Relaxed structures from a DFT study of Mo((CH3)3CN)2(N(CH3)2)2 adsorbed on Mo(110) precovered with 11.4 Si per nm²

They can include metastable forms and reference structures, such as a clean host or a free molecule. Learned potentials proposed many of the starting structures, and made any amorphous part.

A slab (C12H30Mo101N4Si20), relaxed in rev-vdW-DF2 with the first 50 atoms held:
167
Lattice="13.6343 0 0 -4.5448 12.8545 0 0 0 27.5" pbc="T T F"
Mo 0 0 6
Mo 2.727 0 6
Mo 5.454 0 6
Mo 8.181 0 6
Mo 10.907 0 6
Mo -0.909 2.571 6
Mo 1.818 2.571 6
Mo 4.545 2.571 6
Mo 7.272 2.571 6
Mo 9.998 2.571 6
Mo -1.818 5.142 6
Mo 0.909 5.142 6
Mo 3.636 5.142 6
Mo 6.363 5.142 6
Mo 9.089 5.142 6
Mo -2.727 7.713 6
Mo 0 7.713 6
Mo 2.727 7.713 6
Mo 5.454 7.713 6
Mo 8.181 7.713 6
Mo -3.636 10.284 6
Mo -0.909 10.284 6
Mo 1.818 10.284 6
Mo 4.545 10.284 6
Mo 7.272 10.284 6
Mo 0.909 1.286 8.226
Mo 3.636 1.286 8.226
Mo 6.363 1.286 8.226
Mo 9.089 1.286 8.226
Mo 11.816 1.286 8.226
Mo 0 3.856 8.226
Mo 2.727 3.856 8.226
Mo 5.454 3.856 8.226
Mo 8.181 3.856 8.226
Mo 10.907 3.856 8.226
Mo -0.909 6.427 8.226
Mo 1.818 6.427 8.226
Mo 4.545 6.427 8.226
Mo 7.272 6.427 8.226
Mo 9.999 6.427 8.226
Mo -1.818 8.998 8.226
Mo 0.909 8.998 8.226
Mo 3.636 8.998 8.226
Mo 6.363 8.998 8.226
Mo 9.089 8.998 8.226
Mo -2.727 11.569 8.226
Mo 0 11.569 8.226
Mo 2.727 11.569 8.226
Mo 5.454 11.569 8.226
Mo 8.181 11.569 8.226
Mo 2.737 0.009 10.443
Mo 10.905 0.006 10.443
Mo 13.63 0.004 10.436
Mo 1.808 2.55 10.438
Mo 7.277 2.539 10.449
Mo 9.994 2.547 10.45
Mo 12.726 2.555 10.441
Mo -1.814 5.143 10.42
Mo 0.909 5.146 10.424
Mo 3.63 5.145 10.418
Mo 6.355 5.134 10.428
Mo 9.086 5.146 10.435
Mo 0.006 7.721 10.434
Mo 8.165 7.708 10.443
Mo 10.903 7.703 10.42
Mo -3.63 10.297 10.421
Mo -0.898 10.3 10.44
Mo 5.461 -0.001 10.46
Mo 4.548 2.556 10.455
Mo 2.73 7.724 10.473
Mo 5.448 7.726 10.466
Mo 1.834 10.289 10.478
Mo 4.547 10.298 10.49
Mo 7.269 10.289 10.453
Mo 3.639 12.846 10.465
Mo 11.797 1.272 12.647
Mo 0.04 3.898 12.639
Mo 2.727 3.854 12.585
Mo 5.484 3.852 12.609
Mo 8.234 3.875 12.629
Mo 10.961 3.869 12.59
Mo -0.908 6.432 12.634
Mo -1.864 8.963 12.57
Mo 9.074 8.999 12.593
Mo -2.714 11.597 12.62
Mo 8.221 11.59 12.618
Mo 0.861 1.266 12.653
Mo 3.596 1.281 12.674
Mo 6.33 1.283 12.668
Mo 9.065 1.266 12.684
Mo 1.817 6.435 12.666
Mo 4.539 6.383 12.679
Mo 7.25 6.375 12.672
Mo 9.992 6.421 12.687
Mo 0.867 9.018 12.668
Mo 6.334 8.951 12.731
Mo -0.005 11.609 12.676
Mo 2.681 11.593 12.727
Mo 5.508 11.582 12.673
Mo 3.635 9.021 12.75
Si -1.169 10.42 14.534
Si -0.75 2.393 14.646
Si 10.243 2.362 14.637
Si 7.332 2.512 14.633
Si 4.083 4.819 14.616
Si 7.979 7.766 14.629
Si 7.386 10.312 14.609
Si 4.244 10.835 14.635
Si 1.928 2.378 14.656
Si 4.728 2.416 14.671
Si 4.977 7.805 14.69
Si 2.08 7.97 14.692
Si 9.877 10.48 14.653
Si 1.646 4.836 14.842
Si 10.027 4.79 14.816
Si -1.068 4.92 14.796
Si -0.652 7.956 14.751
Si 10.398 8.045 14.794
Si 1.473 10.572 14.804
Si 7.588 4.94 14.921
H 6.372 12.57 16.021
H 8.629 0.547 16.109
H -0.598 12.495 16.161
N 4.378 10.665 16.362
N 4.968 7.777 16.534
Mo 2.941 9.303 16.604
N 1.362 10.543 16.565
H 5.446 0.368 16.772
H 5.421 5.702 16.855
H 3.671 6.116 16.894
H 6.416 9.306 16.851
H -1.313 10.097 17.002
C 0.043 12.593 17.049
C 8.424 0.103 17.093
C 6.242 12.209 17.053
H 2.826 12.662 17.109
C 4.678 6.463 17.154
H 7.008 7.653 17.18
H 6.971 11.406 17.242
H 0.428 7.638 17.297
C 6.137 8.328 17.253
C 4.801 11.753 17.309
C 0.494 11.226 17.581
H 11.023 0.193 17.729
H 4.009 0.271 17.821
H 8.596 0.88 17.855
C -0.75 10.373 17.903
H 1.307 6.338 18.144
N 2.31 8.191 18.104
H 4.74 6.569 18.245
C 1.073 7.421 18.158
H 5.877 8.436 18.317
H -0.473 9.452 18.428
H -1.422 10.953 18.555
C 4.717 11.234 18.75
H 2.042 12.151 18.848
H 5.491 10.479 18.939
C 1.219 11.431 18.92
H 3.735 10.802 18.975
H 0.514 7.631 19.09
H 4.022 8.541 19.302
H 1.603 10.476 19.305
C 3.033 8.07 19.359
H 4.88 12.068 19.449
H 3.158 7.01 19.645
H 0.5 11.823 19.655
H 2.469 8.562 20.176

A slab (C12H30Mo101N4Si20), relaxed in rev-vdW-DF2 with the first 50 atoms held:
167
Lattice="13.6343 0 0 -4.5448 12.8545 0 0 0 27.5" pbc="T T F"
Mo 0 0 6
Mo 2.727 0 6
Mo 5.454 0 6
Mo 8.181 0 6
Mo 10.907 0 6
Mo -0.909 2.571 6
Mo 1.818 2.571 6
Mo 4.545 2.571 6
Mo 7.272 2.571 6
Mo 9.998 2.571 6
Mo -1.818 5.142 6
Mo 0.909 5.142 6
Mo 3.636 5.142 6
Mo 6.363 5.142 6
Mo 9.089 5.142 6
Mo -2.727 7.713 6
Mo 0 7.713 6
Mo 2.727 7.713 6
Mo 5.454 7.713 6
Mo 8.181 7.713 6
Mo -3.636 10.284 6
Mo -0.909 10.284 6
Mo 1.818 10.284 6
Mo 4.545 10.284 6
Mo 7.272 10.284 6
Mo 0.909 1.286 8.226
Mo 3.636 1.286 8.226
Mo 6.363 1.286 8.226
Mo 9.089 1.286 8.226
Mo 11.816 1.286 8.226
Mo 0 3.856 8.226
Mo 2.727 3.856 8.226
Mo 5.454 3.856 8.226
Mo 8.181 3.856 8.226
Mo 10.907 3.856 8.226
Mo -0.909 6.427 8.226
Mo 1.818 6.427 8.226
Mo 4.545 6.427 8.226
Mo 7.272 6.427 8.226
Mo 9.999 6.427 8.226
Mo -1.818 8.998 8.226
Mo 0.909 8.998 8.226
Mo 3.636 8.998 8.226
Mo 6.363 8.998 8.226
Mo 9.089 8.998 8.226
Mo -2.727 11.569 8.226
Mo 0 11.569 8.226
Mo 2.727 11.569 8.226
Mo 5.454 11.569 8.226
Mo 8.181 11.569 8.226
Mo 5.451 0.02 10.439
Mo 8.184 0.009 10.446
Mo 1.822 2.545 10.436
Mo 12.719 2.537 10.442
Mo 4.539 2.554 10.438
Mo 0.91 5.135 10.411
Mo 3.643 5.15 10.434
Mo 11.813 5.137 10.425
Mo 6.371 5.153 10.431
Mo -0.011 7.71 10.427
Mo 2.726 7.712 10.409
Mo -0.916 10.294 10.441
Mo 1.821 10.306 10.419
Mo -4.542 12.846 10.443
Mo -1.82 12.845 10.442
Mo 6.358 12.853 10.45
Mo 7.279 2.571 10.468
Mo 9.991 2.551 10.453
Mo 9.096 5.147 10.452
Mo 5.46 7.714 10.457
Mo 8.188 7.734 10.475
Mo 10.895 7.715 10.474
Mo 4.564 10.294 10.457
Mo 7.281 10.279 10.481
Mo 9.991 10.29 10.488
Mo 0.892 1.25 12.634
Mo 0.057 3.837 12.582
Mo 2.764 3.874 12.623
Mo 5.465 3.873 12.599
Mo 10.959 3.86 12.615
Mo -0.911 6.38 12.649
Mo 1.809 6.415 12.622
Mo 0.882 8.999 12.584
Mo 3.574 8.975 12.572
Mo 0.038 11.604 12.625
Mo 2.715 11.603 12.617
Mo 8.15 11.589 12.642
Mo 3.599 1.268 12.66
Mo 6.33 1.288 12.678
Mo 9.05 1.285 12.668
Mo 11.78 1.274 12.673
Mo 8.205 3.897 12.658
Mo 4.536 6.439 12.68
Mo 7.304 6.436 12.656
Mo 10.018 6.412 12.738
Mo -1.839 8.979 12.653
Mo 6.339 9.003 12.729
Mo -2.685 11.567 12.695
Mo 5.431 11.607 12.676
Mo 9.083 8.937 12.806
Si -0.634 2.301 14.636
Si 1.954 2.394 14.636
Si 10.037 2.514 14.649
Si 6.735 4.982 14.643
Si -0.386 7.892 14.601
Si -0.926 10.426 14.624
Si 1.63 10.481 14.638
Si 4.186 10.542 14.575
Si 9.617 10.794 14.611
Si 4.683 2.366 14.664
Si 7.413 2.472 14.68
Si 7.075 10.558 14.666
Si -0.917 4.721 14.765
Si 4.28 4.776 14.82
Si 1.64 4.928 14.774
Si 2.042 7.923 14.761
Si 10.57 7.975 14.847
Si 4.497 8.136 14.812
Si 10.291 4.938 14.873
Si 6.914 7.734 14.887
H 10.957 0.167 16.145
H 8.171 12.717 16.15
N 6.964 10.979 16.439
N 7.518 8.035 16.506
Mo 8.966 9.436 16.523
N 10.611 8.279 16.59
C 7.218 12.428 16.612
H -0.954 6.333 16.773
H 5.455 6.091 16.945
H -2.184 11.308 16.856
H 7.759 5.245 17.017
H -0.257 8.758 16.989
H 4.922 11.249 17
H 5.534 9.579 17.14
C 5.802 10.632 17.265
H 11.18 5.726 17.517
H -3.113 12.702 17.471
H 9.116 6.234 17.58
C -1.632 6.445 17.631
C 7.172 7.221 17.733
H 5.008 7.619 17.748
C -2.828 11.649 17.676
H 7.248 12.677 17.682
C 8.07 5.975 17.78
C 5.706 6.77 17.771
C -2.13 7.885 17.757
N 9.605 10.832 17.802
C -0.899 8.803 17.876
H -1.183 9.846 18.046
H 6.034 10.832 18.325
H -1.06 6.179 18.534
H -2.241 11.643 18.615
H 5.538 6.218 18.71
H -0.299 8.467 18.736
H 8 5.481 18.763
C 7.388 8.09 18.982
H 8.356 8.603 18.975
C 8.893 11.219 19.008
C 10.763 7.985 19.098
H 6.593 8.839 19.077
H 7.893 10.78 19.052
H 8.805 12.319 19.082
H 9.945 7.262 19.173
H 10.382 8.998 19.273
H 7.367 7.457 19.882
H -2.156 7.755 19.902
H 9.451 10.883 19.906

A slab (Mo100Si20), relaxed in rev-vdW-DF2 with the first 50 atoms held:
120
Lattice="13.6343 0 0 -4.5448 12.8545 0 0 0 27.5" pbc="T T F"
Mo 0 0 6
Mo 2.727 0 6
Mo 5.454 0 6
Mo 8.181 0 6
Mo 10.907 0 6
Mo -0.909 2.571 6
Mo 1.818 2.571 6
Mo 4.545 2.571 6
Mo 7.272 2.571 6
Mo 9.998 2.571 6
Mo -1.818 5.142 6
Mo 0.909 5.142 6
Mo 3.636 5.142 6
Mo 6.363 5.142 6
Mo 9.089 5.142 6
Mo -2.727 7.713 6
Mo 0 7.713 6
Mo 2.727 7.713 6
Mo 5.454 7.713 6
Mo 8.181 7.713 6
Mo -3.636 10.284 6
Mo -0.909 10.284 6
Mo 1.818 10.284 6
Mo 4.545 10.284 6
Mo 7.272 10.284 6
Mo 0.909 1.286 8.226
Mo 3.636 1.286 8.226
Mo 6.363 1.286 8.226
Mo 9.089 1.286 8.226
Mo 11.816 1.286 8.226
Mo 0 3.856 8.226
Mo 2.727 3.856 8.226
Mo 5.454 3.856 8.226
Mo 8.181 3.856 8.226
Mo 10.907 3.856 8.226
Mo -0.909 6.427 8.226
Mo 1.818 6.427 8.226
Mo 4.545 6.427 8.226
Mo 7.272 6.427 8.226
Mo 9.999 6.427 8.226
Mo -1.818 8.998 8.226
Mo 0.909 8.998 8.226
Mo 3.636 8.998 8.226
Mo 6.363 8.998 8.226
Mo 9.089 8.998 8.226
Mo -2.727 11.569 8.226
Mo 0 11.569 8.226
Mo 2.727 11.569 8.226
Mo 5.454 11.569 8.226
Mo 8.181 11.569 8.226
Mo 4.541 2.55 10.445
Mo 12.724 2.545 10.448
Mo -1.812 5.147 10.434
Mo 0.911 5.138 10.419
Mo 3.64 5.142 10.436
Mo 6.367 5.149 10.436
Mo 9.092 5.133 10.429
Mo -0.005 7.711 10.436
Mo 2.725 7.717 10.418
Mo 5.447 7.707 10.435
Mo 8.178 7.721 10.429
Mo 10.903 7.705 10.437
Mo -0.905 10.304 10.445
Mo 1.815 10.306 10.448
Mo 4.546 10.309 10.448
Mo 5.457 0.01 10.46
Mo 8.181 0.003 10.461
Mo 10.907 0 10.459
Mo 1.821 2.549 10.45
Mo 9.998 2.549 10.453
Mo 7.276 2.56 10.467
Mo -3.64 10.294 10.467
Mo 7.271 10.304 10.453
Mo -1.821 12.844 10.459
Mo -4.544 12.852 10.462
Mo 0.047 3.866 12.601
Mo 2.763 3.879 12.635
Mo 5.474 3.865 12.607
Mo 8.214 3.895 12.643
Mo 10.96 3.878 12.625
Mo 1.819 6.427 12.612
Mo 9.99 6.414 12.65
Mo -1.837 8.989 12.606
Mo 0.872 8.976 12.634
Mo 3.589 8.988 12.6
Mo 6.309 8.977 12.624
Mo 9.056 8.958 12.645
Mo 0.886 1.256 12.661
Mo 3.599 1.262 12.664
Mo 6.337 1.279 12.69
Mo 9.063 1.278 12.668
Mo 11.788 1.269 12.675
Mo -0.906 6.422 12.688
Mo 4.539 6.431 12.686
Mo 7.28 6.44 12.651
Mo -2.7 11.574 12.691
Mo 0.037 11.594 12.663
Mo 2.751 11.597 12.659
Mo 5.484 11.587 12.676
Mo 8.207 11.577 12.667
Si 1.944 2.427 14.647
Si 10.075 2.498 14.646
Si 1.692 10.429 14.646
Si 7.199 10.357 14.645
Si -0.696 2.348 14.659
Si 4.647 2.416 14.658
Si 7.449 2.449 14.672
Si 6.852 4.931 14.694
Si 10.425 7.919 14.695
Si -1.01 10.44 14.656
Si 9.827 10.401 14.676
Si 4.334 10.505 14.657
Si -0.955 4.777 14.827
Si 1.577 4.971 14.752
Si 2.044 7.892 14.758
Si 4.595 8.072 14.822
Si 4.387 4.831 14.858
Si 10.205 4.957 14.887
Si 7.072 7.903 14.884
Si -0.738 8.023 14.85
